Relaxed surfaces of BaNi2Zn9 (I41/amd)

Miller indices refer to the conventional cell with roughly a = 10.6 Å, c = 7.0 Å. A slab's termination, or an adsorbate's site, needn't be the most stable one. Unless it was free, the lattice is the bulk crystal's, which may come from another functional.

A (101) slab with C added as an adsorbate (Ba8CNi16Zn72), relaxed in RPBE with the first 69 atoms held:
97
Lattice="8.4091 0 0 -2.949 16.5576 0 0 0 27.5981" pbc="T T F"
Ni 5.792 5.716 7.138
Ba 2.92 8.138 7.136
Ba 1.347 16.462 7.18
Zn 5.179 3.375 7.261
Zn -0.416 6.7 7.284
Zn 3.773 11.64 7.277
Zn -1.859 14.957 7.271
Zn 0.998 0.901 8.155
Zn 2.696 2.868 8.166
Zn -0.317 9.238 8.166
Zn 1.312 11.252 8.155
Zn 5.602 10.224 8.545
Zn -0.08 13.455 8.539
Zn 6.962 1.797 8.567
Zn 1.363 5.187 8.586
Zn 4.375 15.651 8.645
Zn 4.031 5.298 8.716
Zn 5.892 7.55 8.698
Zn 2.667 13.646 8.661
Zn 7.172 4.497 8.798
Zn 5.625 12.933 8.971
Ni 4.829 2.82 9.666
Ni 0.672 2.928 9.674
Ni 0.082 7.183 9.674
Ni -0.743 11.225 9.668
Ni 3.481 11.267 9.684
Ni -1.553 15.303 9.681
Zn 2.79 1.111 10.389
Zn 4.153 8.868 10.424
Zn 1.444 9.441 10.361
Zn 0.904 15.093 10.446
Zn 5.557 0.522 10.471
Zn 2.484 6.822 10.452
Zn 0.015 0.615 10.714
Zn 2.841 3.982 10.724
Zn -1.419 8.922 10.716
Zn 1.396 12.284 10.713
Zn 7.029 2.873 11.136
Zn 0.389 4.977 11.146
Zn 5.611 11.168 11.181
Zn -1.072 13.235 11.176
Ba 5.606 5.886 11.711
Ba 4.079 14.179 11.755
Zn 4.552 2.541 12.173
Zn 0.322 7.475 12.162
Zn 3.11 10.817 12.165
Zn -1.209 15.756 12.179
Ni 2.771 8.276 12.541
Ni 4.163 0.003 12.557
Zn 6.613 0.804 12.936
Zn 2.383 5.738 12.925
Zn 5.195 9.08 12.919
Zn 0.875 14.019 12.933
Ba -0.094 10.658 13.343
Ba 1.328 2.393 13.387
Zn 5.058 11.601 13.922
Zn -1.625 13.669 13.917
Zn 6.546 3.302 13.952
Zn -0.094 5.405 13.962
Zn 4.093 4.296 14.374
Zn 6.919 7.664 14.384
Zn 2.589 12.552 14.386
Zn 5.404 15.914 14.382
Zn 4.451 1.457 14.646
Zn 1.378 7.757 14.627
Zn 4.145 7.167 14.709
Zn 3.081 9.743 14.652
Zn 2.542 15.395 14.737
Zn -0.167 15.968 14.674
Ni 6.859 1.098 15.427
Ni 6.274 5.34 15.435
Ni 2.109 5.448 15.429
Ni 5.482 9.472 15.429
Ni 0.561 13.649 15.432
Ni 4.739 13.603 15.449
Zn -1.726 11.978 16.035
Zn -0.237 3.759 16.305
Zn 1.039 0.726 16.419
Zn 2.911 2.965 16.399
Zn -0.326 9.07 16.355
Zn 1.437 11.154 16.371
Zn 5.571 3.075 16.515
Zn -0.019 6.438 16.527
Zn 4.096 11.349 16.578
Zn -1.57 14.631 16.56
Zn 4.244 5.401 16.921
Zn 5.916 7.395 16.936
Zn 4.324 15.587 16.935
Zn 2.659 13.588 16.955
C -0.421 10.915 17.368
Zn 7.351 1.572 17.824
Zn 1.763 4.901 17.842
Zn 6.141 9.985 17.812
Zn 0.157 12.889 17.796
Ba 4.02 0.057 17.938
Ba 2.725 8.386 17.903
Ni 1.144 2.561 17.974

A (110) slab with CO added as an adsorbate (Ba4CNi8OZn36), relaxed in RPBE with the first 26 atoms held:
50
Lattice="7.0425 0 0 0 15.2726 0 0 0 23.4363" pbc="T T F"
Ba 0.88 13.364 6.624
Zn 4.402 13.364 7.089
Zn 5.554 0.552 7.337
Zn 3.249 10.903 7.337
Zn 6.623 3.023 7.483
Zn 2.181 8.431 7.483
Zn 1.448 1.241 7.893
Zn 0.313 10.213 7.893
Zn 3.8 2.471 7.953
Zn 5.003 8.983 7.953
Ni 5.318 11.477 8.641
Ni 3.485 15.25 8.641
Ni 1.685 3.636 8.749
Ni 0.076 7.819 8.749
Zn 6.719 5.203 8.924
Zn 2.084 6.252 8.924
Zn 3.122 12.739 9.357
Zn 5.681 13.988 9.357
Zn 3.879 4.469 9.674
Zn 4.924 6.986 9.674
Zn 0.438 12.082 9.815
Zn 1.323 14.645 9.815
Zn 2.529 1.909 10.468
Ba 6.099 1.909 10.468
Ba 2.704 9.545 10.468
Zn 6.274 9.545 10.468
Zn 1.311 4.453 11.106
Zn 0.437 7.015 11.124
Zn 4.911 12.097 11.246
Zn 3.849 14.651 11.181
Zn 5.68 5.111 11.571
Zn 3.106 6.361 11.569
Zn 2.098 12.755 11.936
Zn 6.705 13.873 11.954
Ni 0.058 11.255 12.186
Ni 3.473 3.846 12.27
Ni 5.305 7.617 12.282
Ni 1.733 0.023 12.531
Zn 3.847 1.423 12.91
Zn 1.418 2.594 13.018
Zn 4.986 10.111 12.992
Zn 0.287 8.867 13.057
Zn 6.517 0.808 13.412
Zn 2.159 10.624 13.474
Zn 5.564 3.318 13.594
Zn 3.245 8.176 13.617
Zn 4.381 5.735 13.825
C 2.126 14.784 14.179
Ba 0.87 5.728 14.302
O 2.367 14.431 15.267

A (110) slab with CO added as an adsorbate (Ba4CNi8OZn36), relaxed in RPBE with the first 26 atoms held:
50
Lattice="7.0425 0 0 0 15.2726 0 0 0 23.4363" pbc="T T F"
Ba 0.88 13.364 6.624
Zn 4.402 13.364 7.089
Zn 5.554 0.552 7.337
Zn 3.249 10.903 7.337
Zn 6.623 3.023 7.483
Zn 2.181 8.431 7.483
Zn 1.448 1.241 7.893
Zn 0.313 10.213 7.893
Zn 3.8 2.471 7.953
Zn 5.003 8.983 7.953
Ni 5.318 11.477 8.641
Ni 3.485 15.25 8.641
Ni 1.685 3.636 8.749
Ni 0.076 7.819 8.749
Zn 6.719 5.203 8.924
Zn 2.084 6.252 8.924
Zn 3.122 12.739 9.357
Zn 5.681 13.988 9.357
Zn 3.879 4.469 9.674
Zn 4.924 6.986 9.674
Zn 0.438 12.082 9.815
Zn 1.323 14.645 9.815
Zn 2.529 1.909 10.468
Ba 6.099 1.909 10.468
Ba 2.704 9.545 10.468
Zn 6.274 9.545 10.468
Zn 1.322 4.494 11.125
Zn 0.319 7.028 11.17
Zn 3.871 14.611 11.239
Zn 4.893 12.096 11.251
Zn 5.666 5.102 11.643
Zn 3.194 6.327 11.675
Zn 2.066 12.848 11.964
Zn 6.699 13.859 11.997
Ni 1.677 0.164 12.176
Ni 0.034 11.265 12.165
Ni 3.46 3.73 12.267
Zn 3.78 1.285 12.993
Zn 1.406 2.547 13.034
Zn 0.358 8.907 13.005
Zn 4.974 10.119 12.985
Ni 5.266 7.487 13.077
Zn 2.142 10.765 13.438
Zn 6.627 0.713 13.454
Zn 2.95 8.258 13.544
Zn 5.605 3.117 13.585
Zn 4.29 5.311 13.937
Ba 0.839 5.658 14.378
C 5.57 7.676 14.79
O 5.824 7.756 15.947

A (110) slab with CO2H added as an adsorbate (Ba4CHNi8O2Zn36), relaxed in RPBE with the first 26 atoms held:
52
Lattice="7.0425 0 0 0 15.2726 0 0 0 23.4363" pbc="T T F"
Ba 0.88 13.364 6.624
Zn 4.402 13.364 7.089
Zn 5.554 0.552 7.337
Zn 3.249 10.903 7.337
Zn 6.623 3.023 7.483
Zn 2.181 8.431 7.483
Zn 1.448 1.241 7.893
Zn 0.313 10.213 7.893
Zn 3.8 2.471 7.953
Zn 5.003 8.983 7.953
Ni 5.318 11.477 8.641
Ni 3.485 15.25 8.641
Ni 1.685 3.636 8.749
Ni 0.076 7.819 8.749
Zn 6.719 5.203 8.924
Zn 2.084 6.252 8.924
Zn 3.122 12.739 9.357
Zn 5.681 13.988 9.357
Zn 3.879 4.469 9.674
Zn 4.924 6.986 9.674
Zn 0.438 12.082 9.815
Zn 1.323 14.645 9.815
Zn 2.529 1.909 10.468
Ba 6.099 1.909 10.468
Ba 2.704 9.545 10.468
Zn 6.274 9.545 10.468
Zn 1.338 4.469 11.124
Zn 0.426 7.019 11.147
Zn 4.916 12.11 11.238
Zn 3.88 14.634 11.248
Zn 5.702 5.097 11.509
Zn 3.09 6.414 11.655
Zn 2.077 12.85 11.995
Zn 6.709 13.894 12.007
Ni 1.687 0.19 12.186
Ni 0.055 11.292 12.185
Ni 3.496 3.851 12.3
Ni 5.271 7.614 12.304
Zn 3.793 1.35 12.991
Zn 1.45 2.599 13.041
Zn 0.242 8.913 12.99
Zn 4.967 10.171 12.997
Zn 2.159 10.646 13.423
Zn 6.647 0.793 13.465
Zn 5.59 3.249 13.583
Zn 4.535 5.673 13.771
Zn 3.444 8.255 13.895
Ba 0.929 5.776 14.405
C 2.829 7.973 15.89
O 1.956 7.222 16.384
O 3.539 8.756 16.754
H 3.198 8.564 17.658

A (110) slab with CO2H added as an adsorbate (Ba4CHNi8O2Zn36), relaxed in RPBE with the first 26 atoms held:
52
Lattice="7.0425 0 0 0 15.2726 0 0 0 23.4363" pbc="T T F"
Ba 0.88 13.364 6.624
Zn 4.402 13.364 7.089
Zn 5.554 0.552 7.337
Zn 3.249 10.903 7.337
Zn 6.623 3.023 7.483
Zn 2.181 8.431 7.483
Zn 1.448 1.241 7.893
Zn 0.313 10.213 7.893
Zn 3.8 2.471 7.953
Zn 5.003 8.983 7.953
Ni 5.318 11.477 8.641
Ni 3.485 15.25 8.641
Ni 1.685 3.636 8.749
Ni 0.076 7.819 8.749
Zn 6.719 5.203 8.924
Zn 2.084 6.252 8.924
Zn 3.122 12.739 9.357
Zn 5.681 13.988 9.357
Zn 3.879 4.469 9.674
Zn 4.924 6.986 9.674
Zn 0.438 12.082 9.815
Zn 1.323 14.645 9.815
Zn 2.529 1.909 10.468
Ba 6.099 1.909 10.468
Ba 2.704 9.545 10.468
Zn 6.274 9.545 10.468
Zn 1.31 4.452 11.144
Zn 0.44 7.003 11.139
Zn 4.921 12.104 11.242
Zn 3.881 14.623 11.242
Zn 5.688 5.117 11.641
Zn 3.113 6.334 11.625
Zn 2.086 12.848 12.003
Zn 6.715 13.882 12.006
Ni 1.689 0.176 12.189
Ni 0.07 11.279 12.187
Ni 3.505 3.827 12.259
Ni 5.294 7.616 12.28
Zn 3.791 1.333 12.977
Zn 1.462 2.587 13.049
Zn 5.025 10.119 12.975
Zn 0.301 8.852 13.063
Zn 6.663 0.769 13.468
Zn 5.595 3.211 13.523
Zn 3.203 8.269 13.494
Zn 2.126 10.697 13.469
Zn 4.408 5.729 13.835
Ba 0.924 5.703 14.505
C 4.042 5.713 15.875
O 2.942 5.607 16.447
O 5.172 5.811 16.675
H 4.869 5.786 17.613

A (101) slab with CO added as an adsorbate (Ba8CNi16OZn72), relaxed in RPBE with the first 69 atoms held:
98
Lattice="8.4091 0 0 -2.949 16.5576 0 0 0 27.5981" pbc="T T F"
Ni 5.792 5.716 7.138
Ba 2.92 8.138 7.136
Ba 1.347 16.462 7.18
Zn 5.179 3.375 7.261
Zn -0.416 6.7 7.284
Zn 3.773 11.64 7.277
Zn -1.859 14.957 7.271
Zn 0.998 0.901 8.155
Zn 2.696 2.868 8.166
Zn -0.317 9.238 8.166
Zn 1.312 11.252 8.155
Zn 5.602 10.224 8.545
Zn -0.08 13.455 8.539
Zn 6.962 1.797 8.567
Zn 1.363 5.187 8.586
Zn 4.375 15.651 8.645
Zn 4.031 5.298 8.716
Zn 5.892 7.55 8.698
Zn 2.667 13.646 8.661
Zn 7.172 4.497 8.798
Zn 5.625 12.933 8.971
Ni 4.829 2.82 9.666
Ni 0.672 2.928 9.674
Ni 0.082 7.183 9.674
Ni -0.743 11.225 9.668
Ni 3.481 11.267 9.684
Ni -1.553 15.303 9.681
Zn 2.79 1.111 10.389
Zn 4.153 8.868 10.424
Zn 1.444 9.441 10.361
Zn 0.904 15.093 10.446
Zn 5.557 0.522 10.471
Zn 2.484 6.822 10.452
Zn 0.015 0.615 10.714
Zn 2.841 3.982 10.724
Zn -1.419 8.922 10.716
Zn 1.396 12.284 10.713
Zn 7.029 2.873 11.136
Zn 0.389 4.977 11.146
Zn 5.611 11.168 11.181
Zn -1.072 13.235 11.176
Ba 5.606 5.886 11.711
Ba 4.079 14.179 11.755
Zn 4.552 2.541 12.173
Zn 0.322 7.475 12.162
Zn 3.11 10.817 12.165
Zn -1.209 15.756 12.179
Ni 2.771 8.276 12.541
Ni 4.163 0.003 12.557
Zn 6.613 0.804 12.936
Zn 2.383 5.738 12.925
Zn 5.195 9.08 12.919
Zn 0.875 14.019 12.933
Ba -0.094 10.658 13.343
Ba 1.328 2.393 13.387
Zn 5.058 11.601 13.922
Zn -1.625 13.669 13.917
Zn 6.546 3.302 13.952
Zn -0.094 5.405 13.962
Zn 4.093 4.296 14.374
Zn 6.919 7.664 14.384
Zn 2.589 12.552 14.386
Zn 5.404 15.914 14.382
Zn 4.451 1.457 14.646
Zn 1.378 7.757 14.627
Zn 4.145 7.167 14.709
Zn 3.081 9.743 14.652
Zn 2.542 15.395 14.737
Zn -0.167 15.968 14.674
Ni 6.836 1.086 15.428
Ni 6.275 5.347 15.425
Ni 2.12 5.486 15.439
Ni 5.543 9.538 15.414
Ni 0.503 13.564 15.406
Ni 4.721 13.608 15.436
Zn -1.651 11.901 16.126
Zn 2.88 2.982 16.333
Zn -0.251 3.797 16.339
Zn 1.036 0.744 16.359
Zn 1.318 11.199 16.438
Zn 5.554 3.103 16.492
Zn -0.033 6.5 16.524
Zn -0.398 9.2 16.46
Zn -1.623 14.613 16.542
Zn 4.056 11.386 16.568
Zn 4.239 5.432 16.922
Zn 2.652 13.592 16.939
Zn 4.282 15.606 16.916
Zn 5.931 7.384 16.952
Zn 7.352 1.614 17.789
Zn 1.741 4.906 17.811
Zn 5.829 9.89 17.83
Zn 0.183 13.195 17.812
Ba 2.629 8.39 17.925
Ba 3.961 0.169 18.019
Ni 1.183 2.536 18.04
C 1.82 2.003 19.568
O 2.404 1.518 20.476

A (101) slab with CO2H added as an adsorbate (Ba8CHNi16O2Zn72), relaxed in RPBE with the first 69 atoms held:
100
Lattice="8.4091 0 0 -2.949 16.5576 0 0 0 27.5981" pbc="T T F"
Ni 5.792 5.716 7.138
Ba 2.92 8.138 7.136
Ba 1.347 16.462 7.18
Zn 5.179 3.375 7.261
Zn -0.416 6.7 7.284
Zn 3.773 11.64 7.277
Zn -1.859 14.957 7.271
Zn 0.998 0.901 8.155
Zn 2.696 2.868 8.166
Zn -0.317 9.238 8.166
Zn 1.312 11.252 8.155
Zn 5.602 10.224 8.545
Zn -0.08 13.455 8.539
Zn 6.962 1.797 8.567
Zn 1.363 5.187 8.586
Zn 4.375 15.651 8.645
Zn 4.031 5.298 8.716
Zn 5.892 7.55 8.698
Zn 2.667 13.646 8.661
Zn 7.172 4.497 8.798
Zn 5.625 12.933 8.971
Ni 4.829 2.82 9.666
Ni 0.672 2.928 9.674
Ni 0.082 7.183 9.674
Ni -0.743 11.225 9.668
Ni 3.481 11.267 9.684
Ni -1.553 15.303 9.681
Zn 2.79 1.111 10.389
Zn 4.153 8.868 10.424
Zn 1.444 9.441 10.361
Zn 0.904 15.093 10.446
Zn 5.557 0.522 10.471
Zn 2.484 6.822 10.452
Zn 0.015 0.615 10.714
Zn 2.841 3.982 10.724
Zn -1.419 8.922 10.716
Zn 1.396 12.284 10.713
Zn 7.029 2.873 11.136
Zn 0.389 4.977 11.146
Zn 5.611 11.168 11.181
Zn -1.072 13.235 11.176
Ba 5.606 5.886 11.711
Ba 4.079 14.179 11.755
Zn 4.552 2.541 12.173
Zn 0.322 7.475 12.162
Zn 3.11 10.817 12.165
Zn -1.209 15.756 12.179
Ni 2.771 8.276 12.541
Ni 4.163 0.003 12.557
Zn 6.613 0.804 12.936
Zn 2.383 5.738 12.925
Zn 5.195 9.08 12.919
Zn 0.875 14.019 12.933
Ba -0.094 10.658 13.343
Ba 1.328 2.393 13.387
Zn 5.058 11.601 13.922
Zn -1.625 13.669 13.917
Zn 6.546 3.302 13.952
Zn -0.094 5.405 13.962
Zn 4.093 4.296 14.374
Zn 6.919 7.664 14.384
Zn 2.589 12.552 14.386
Zn 5.404 15.914 14.382
Zn 4.451 1.457 14.646
Zn 1.378 7.757 14.627
Zn 4.145 7.167 14.709
Zn 3.081 9.743 14.652
Zn 2.542 15.395 14.737
Zn -0.167 15.968 14.674
Ni 6.843 1.096 15.433
Ni 6.273 5.345 15.424
Ni 2.11 5.47 15.442
Ni 5.544 9.534 15.414
Ni 0.505 13.568 15.411
Ni 4.713 13.614 15.435
Zn -1.654 11.899 16.127
Zn 2.876 2.976 16.332
Zn -0.218 3.769 16.282
Zn 1.05 0.757 16.35
Zn 1.324 11.187 16.432
Zn 5.572 3.102 16.492
Zn -0.034 6.483 16.533
Zn -0.396 9.189 16.455
Zn -1.621 14.607 16.533
Zn 4.058 11.381 16.566
Zn 4.238 5.423 16.919
Zn 2.652 13.588 16.944
Zn 4.286 15.606 16.922
Zn 5.93 7.378 16.953
Zn 7.375 1.605 17.798
Zn 1.741 4.888 17.823
Zn 5.831 9.882 17.829
Zn 0.181 13.165 17.808
Ba 2.624 8.375 17.929
Ni 1.194 2.527 18.044
Ba 3.925 0.207 18.156
C 1.722 2.077 19.814
O 2.669 1.326 20.142
H 0.329 3.164 20.481
O 1.031 2.613 20.879

A (110) slab with BaZn beyond the crystal's formula (Ba4Ni6Zn28), relaxed in r2SCAN:
38
Lattice="6.8655 0 0 3.4327 7.4307 0 0 0 26.946" pbc="T T F"
Ba 4.291 5.573 7.83
Zn 7.724 5.573 8.364
Zn 5.494 0.651 8.626
Zn 6.52 3.064 8.626
Zn 1.408 1.297 9.147
Zn 3.742 2.418 9.147
Ni 3.41 0.018 9.759
Ni 1.739 3.697 9.759
Zn 6.443 4.944 10.445
Zn 9.004 6.202 10.445
Zn 3.8 4.29 10.993
Zn 4.781 6.856 10.993
Zn 2.575 1.858 11.67
Ba 6.007 1.858 11.679
Zn 8.24 4.295 12.197
Zn 7.207 6.851 12.197
Zn 5.494 4.967 12.884
Zn 3.088 6.179 12.884
Ni 1.716 0 13.473
Ni 3.433 3.715 13.473
Zn 3.777 1.252 14.062
Zn 1.372 2.464 14.062
Zn 6.524 0.58 14.75
Zn 5.491 3.135 14.75
Zn 4.291 5.573 15.276
Ba 7.724 5.573 15.267
Zn 2.084 0.575 15.953
Zn 3.065 3.141 15.953
Zn 4.727 1.229 16.501
Zn 7.288 2.487 16.501
Ni 5.126 3.733 17.187
Ni 3.456 7.413 17.187
Zn 3.124 5.012 17.799
Zn 5.458 6.134 17.799
Zn 7.211 4.366 18.32
Zn 8.236 6.78 18.32
Zn 6.007 1.858 18.583
Ba 2.575 1.858 19.116

A (110) slab with Ba2 beyond the crystal's formula (Ba8Ni12Zn54), relaxed in r2SCAN:
74
Lattice="8.1853 0 0 2.4268 12.4651 0 0 0 26.946" pbc="T T F"
Ba 5.152 10.948 7.85
Ba 8.115 4.631 7.864
Zn 6.635 7.784 8.337
Zn 4.913 5.699 8.595
Zn 8.356 9.852 8.572
Zn 3.168 3.791 8.719
Zn 10.078 11.803 8.697
Zn 5.349 0.279 9.12
Zn 5.479 2.872 9.13
Zn 2.539 9.066 9.145
Zn 2.542 6.491 9.153
Ni 4.563 7.83 9.744
Ni 3.464 1.619 9.844
Ni 8.708 7.741 9.762
Ni 7.36 1.504 9.859
Zn 1.288 0.274 10.25
Zn 1.362 2.859 10.278
Zn 6.653 9.204 10.436
Zn 6.606 6.367 10.45
Zn 7.164 3.673 11.001
Zn 9.041 5.636 10.997
Zn 4.224 9.937 10.975
Zn 6.095 11.915 10.981
Ba 9.274 10.917 11.646
Zn 5.417 1.563 11.679
Ba 3.989 4.667 11.702
Zn 2.534 7.789 11.68
Zn 8.167 1.482 12.228
Zn 2.678 1.632 12.224
Zn 5.245 7.727 12.189
Zn 8.008 7.859 12.194
Zn 0.957 3.816 12.878
Zn 7.033 5.496 12.883
Zn 6.23 10.087 12.862
Zn 4.127 11.761 12.856
Ni 3.85 9.365 13.448
Ni 4.093 0 13.473
Ni 6.762 3.1 13.498
Ni 1.213 6.233 13.473
Zn 6.485 0.704 14.09
Zn 4.382 2.379 14.084
Zn 3.579 6.969 14.063
Zn 9.655 8.649 14.068
Zn 7.934 10.833 14.722
Zn 2.445 10.983 14.718
Zn 2.604 4.606 14.752
Zn 5.367 4.738 14.757
Ba 6.623 7.798 15.244
Ba 1.338 1.548 15.3
Zn 8.079 4.677 15.266
Zn 5.195 10.902 15.267
Zn 1.571 6.829 15.949
Zn 3.449 8.792 15.945
Zn 4.517 0.55 15.965
Zn 6.388 2.528 15.971
Zn 3.959 3.261 16.51
Zn 4.006 6.098 16.496
Zn 9.25 9.606 16.668
Zn 9.324 12.191 16.696
Ni 7.148 10.846 17.103
Ni 3.252 10.961 17.087
Ni 6.049 4.635 17.202
Ni 1.904 4.724 17.184
Zn 8.073 3.399 17.801
Zn 8.07 5.974 17.793
Zn 5.134 9.593 17.816
Zn 5.263 12.186 17.826
Zn 0.534 0.662 18.249
Zn 7.444 8.674 18.227
Zn 2.256 2.613 18.374
Zn 5.699 6.766 18.351
Zn 3.978 4.681 18.609
Ba 5.461 1.517 19.096
Ba 2.497 7.834 19.082

A (110) slab with Ba2Zn4 beyond the crystal's formula (Ba8Ni12Zn58), relaxed in r2SCAN:
78
Lattice="8.1853 0 0 2.4268 12.4651 0 0 0 28.1485" pbc="T T F"
Zn 5.751 4.645 8.16
Ba 1.303 1.548 8.375
Ba 6.689 7.925 8.363
Zn 8.195 4.745 8.866
Zn 5.158 10.922 8.968
Zn 4.495 0.514 9.179
Zn 6.307 2.361 9.21
Zn 1.665 6.83 9.213
Zn 3.426 8.752 9.217
Zn 3.919 3.346 9.691
Zn 4.01 5.99 9.662
Zn 9.288 12.192 9.739
Zn 9.279 9.612 9.765
Ni 1.968 4.671 10.364
Ni 3.113 10.911 10.37
Ni 7.255 10.863 10.36
Ni 5.954 4.632 10.516
Zn 8.032 3.277 10.978
Zn 8.085 6.068 11.038
Zn 5.154 9.47 11.044
Zn 5.214 12.326 11.053
Zn 0.355 0.582 11.571
Zn 2.264 2.538 11.566
Zn 5.671 6.814 11.597
Zn 7.588 8.754 11.597
Ba 5.4 1.581 12.235
Zn 3.972 4.69 12.243
Ba 2.539 7.77 12.27
Zn 9.287 10.903 12.271
Zn 1.264 4.727 12.806
Zn 3.809 10.841 12.8
Zn 6.568 10.969 12.792
Zn 6.735 4.593 12.878
Zn 2.365 0.731 13.48
Zn 8.46 2.4 13.457
Zn 7.689 6.949 13.502
Zn 5.579 8.624 13.492
Ni 8.171 0.014 14.065
Ni 2.653 3.116 14.074
Ni 5.32 6.218 14.084
Ni 7.959 9.349 14.074
Zn 8.23 11.748 14.647
Zn 5.031 3.833 14.692
Zn 2.941 5.501 14.668
Zn 2.154 10.073 14.656
Zn 4.042 1.505 15.343
Zn 6.757 1.64 15.271
Zn 3.924 7.857 15.349
Zn 9.35 7.729 15.356
Zn 1.334 1.542 15.906
Ba 8.091 4.652 15.913
Zn 6.631 7.794 15.877
Ba 5.194 10.928 15.879
Zn 3.042 3.694 16.582
Zn 4.951 5.65 16.578
Zn 8.33 9.944 16.551
Zn 10.247 11.883 16.552
Zn 5.406 0.165 17.11
Zn 2.519 6.371 17.096
Zn 2.579 9.228 17.104
Zn 5.459 2.956 17.171
Ni 7.537 1.601 17.632
Ni 3.338 1.561 17.784
Ni 4.62 7.787 17.779
Ni 8.663 7.834 17.789
Zn 6.63 6.505 18.41
Zn 6.64 9.085 18.384
Zn 1.296 0.242 18.487
Zn 1.387 2.886 18.457
Zn 7.184 3.872 18.938
Zn 4.307 9.946 18.931
Zn 6.068 11.867 18.936
Zn 8.997 5.719 18.969
Zn 2.575 7.776 19.181
Zn 5.296 1.487 19.282
Ba 4.003 4.685 19.773
Ba 9.229 10.773 19.785
Zn 7.741 1.587 19.989

A (110) slab with Ba2Zn12 beyond the crystal's formula (Ba4Ni4Zn30), relaxed in r2SCAN:
38
Lattice="6.8655 0 0 3.4327 7.4307 0 0 0 28.1485" pbc="T T F"
Ba 6.031 1.821 8.383
Zn 2.654 2.047 8.887
Zn 7.313 6.741 9.142
Zn 8.195 4.317 9.195
Zn 5.458 4.936 9.678
Zn 3.058 6.056 9.717
Zn 5.108 7.422 10.181
Ni 3.447 3.749 10.406
Zn 3.863 1.234 10.994
Zn 1.263 2.492 11.048
Zn 6.442 0.521 11.594
Zn 5.514 3.123 11.593
Zn 4.2 5.466 12.33
Ba 7.669 5.537 12.267
Zn 2.029 0.554 12.829
Zn 3.059 3.066 12.803
Zn 4.749 1.188 13.472
Zn 7.156 2.394 13.488
Ni 10.256 7.351 14.041
Ni 5.107 3.636 14.107
Zn 3.032 4.903 14.676
Zn 5.439 6.109 14.661
Zn 7.178 4.27 15.319
Zn 8.208 6.781 15.345
Zn 5.916 1.75 15.819
Ba 2.52 1.822 15.882
Zn 4.726 4.236 16.554
Zn 3.798 6.839 16.555
Zn 6.412 6.207 17.1
Zn 9.012 4.95 17.155
Ni 5.164 0.033 17.743
Zn 6.825 3.707 17.967
Zn 4.775 2.341 18.431
Zn 7.174 1.221 18.471
Zn 3.046 0.602 18.954
Zn 2.163 3.026 19.007
Zn 7.804 5.762 19.261
Ba 4.315 5.536 19.766

A (110) slab with Ba2Ni2Zn8 beyond the crystal's formula (Ba4Ni6Zn26), relaxed in r2SCAN:
36
Lattice="6.8655 0 0 3.4327 7.4307 0 0 0 26.946" pbc="T T F"
Ba 2.575 1.858 7.882
Zn 4.794 4.396 8.692
Zn 3.788 6.75 8.692
Zn 8.876 4.991 9.133
Zn 6.572 6.155 9.133
Ni 6.87 3.81 9.842
Ni 8.578 7.336 9.842
Zn 7.171 1.301 10.275
Zn 4.844 2.414 10.275
Zn 3.084 0.609 10.984
Zn 2.065 3.106 10.984
Ba 4.291 5.573 11.677
Zn 7.724 5.573 11.686
Zn 5.506 0.595 12.217
Zn 6.509 3.12 12.217
Zn 1.37 1.256 12.857
Zn 3.779 2.459 12.857
Ni 3.433 0 13.473
Ni 1.716 3.715 13.473
Zn 6.519 4.972 14.089
Zn 8.928 6.174 14.089
Zn 3.789 4.311 14.729
Zn 4.792 6.835 14.729
Zn 2.575 1.858 15.26
Ba 6.007 1.858 15.269
Zn 8.233 4.325 15.962
Zn 7.214 6.822 15.962
Zn 5.454 5.016 16.671
Zn 3.127 6.13 16.671
Ni 1.721 0.095 17.104
Ni 3.428 3.621 17.104
Zn 3.726 1.276 17.813
Zn 1.423 2.44 17.813
Zn 6.51 0.681 18.254
Zn 5.505 3.034 18.254
Ba 7.724 5.573 19.064
